Relaxed point defects in YNi3 (R-3m)

Each is one defect in a periodic cell, named by the atoms that it adds and removes. Nearby atoms may have rearranged, and its site needn't be the most stable one. Unless it was free, the lattice is the bulk crystal's, which may come from another functional.

One Y vacancy (Ni36Y11, net moment 9 μB), relaxed in r2SCAN:
47
Lattice="-4.9309 -2.8469 8.0457 0 5.6937 8.0457 -4.9309 2.8469 -8.0457" pbc="T T T"
Y -4.931 2.847 -7.723
Ni -6.172 2.13 -1.841
Ni -3.69 2.13 -1.841
Ni -4.931 4.28 -1.841
Ni -7.444 1.396 0.032
Ni -2.418 1.396 0.032
Ni -4.931 5.749 0.032
Ni -4.931 2.847 0.053
Ni -7.36 -0.024 1.959
Ni -2.502 -0.024 1.959
Ni -6.178 2.127 1.969
Ni -3.684 2.127 1.969
Ni -8.632 2.178 1.959
Ni -1.23 2.178 1.959
Ni -4.931 4.287 1.969
Ni -6.202 6.386 1.959
Ni -3.659 6.386 1.959
Y -4.931 0.055 3.394
Y -7.349 4.243 3.394
Y -2.513 4.243 3.394
Ni -4.931 2.847 4.024
Y -7.762 1.212 4.505
Y -2.099 1.212 4.505
Y -4.931 6.116 4.505
Ni -4.931 1.425 6.012
Ni -6.162 3.558 6.012
Ni -3.7 3.558 6.012
Ni -6.169 -0.689 6.09
Ni -3.693 -0.689 6.09
Ni -8.612 3.543 6.09
Ni -1.249 3.543 6.09
Ni -7.374 5.687 6.09
Ni -2.488 5.687 6.09
Ni -4.931 0.021 8.02
Y -7.384 1.431 8.002
Y -2.478 1.431 8.002
Ni -4.931 2.847 8.008
Ni -7.378 4.26 8.02
Ni -2.484 4.26 8.02
Y -4.931 5.679 8.002
Ni -4.931 1.443 9.994
Ni -6.147 3.549 9.994
Ni -3.715 3.549 9.994
Ni -4.931 0.093 12.057
Ni -7.316 4.224 12.057
Ni -2.546 4.224 12.057
Y -4.931 2.847 12.842

One Ni vacancy (Ni35Y12, net moment 6.6 μB), relaxed in r2SCAN:
47
Lattice="-4.9309 -2.8469 8.0457 0 5.6937 8.0457 -4.9309 2.8469 -8.0457" pbc="T T T"
Y -4.931 2.847 -8.043
Y -4.931 2.847 -4.701
Ni -7.398 1.422 -4.014
Ni -2.464 1.422 -4.014
Ni -4.931 5.696 -4.014
Ni -6.149 2.144 -1.97
Ni -3.713 2.144 -1.97
Ni -4.931 4.253 -1.97
Y -4.931 0.118 -0.003
Ni -7.438 1.4 0.003
Ni -2.424 1.4 0.003
Y -7.294 4.211 -0.003
Y -2.568 4.211 -0.003
Ni -4.931 5.742 0.003
Ni -7.394 0 1.953
Ni -2.468 0 1.953
Ni -8.628 2.137 1.953
Ni -6.159 2.138 1.972
Ni -3.703 2.138 1.972
Ni -1.234 2.137 1.953
Ni -4.931 4.265 1.972
Ni -6.165 6.403 1.953
Ni -3.697 6.403 1.953
Y -4.931 -0.011 3.34
Y -7.406 4.276 3.34
Y -2.456 4.276 3.34
Ni -4.931 2.847 4.007
Y -7.386 1.429 4.685
Y -2.476 1.429 4.685
Y -4.931 5.682 4.685
Ni -6.163 -0.702 6.09
Ni -3.698 -0.702 6.09
Ni -4.931 1.424 6.083
Ni -8.621 3.554 6.09
Ni -6.163 3.558 6.083
Ni -3.699 3.558 6.083
Ni -1.241 3.554 6.09
Ni -7.388 5.689 6.09
Ni -2.474 5.689 6.09
Ni -4.931 0.038 8.039
Ni -7.364 4.252 8.039
Ni -2.498 4.252 8.039
Ni -4.931 2.847 8.054
Ni -4.931 1.428 10.006
Ni -6.159 3.556 10.006
Ni -3.703 3.556 10.006
Y -4.931 2.847 12.752
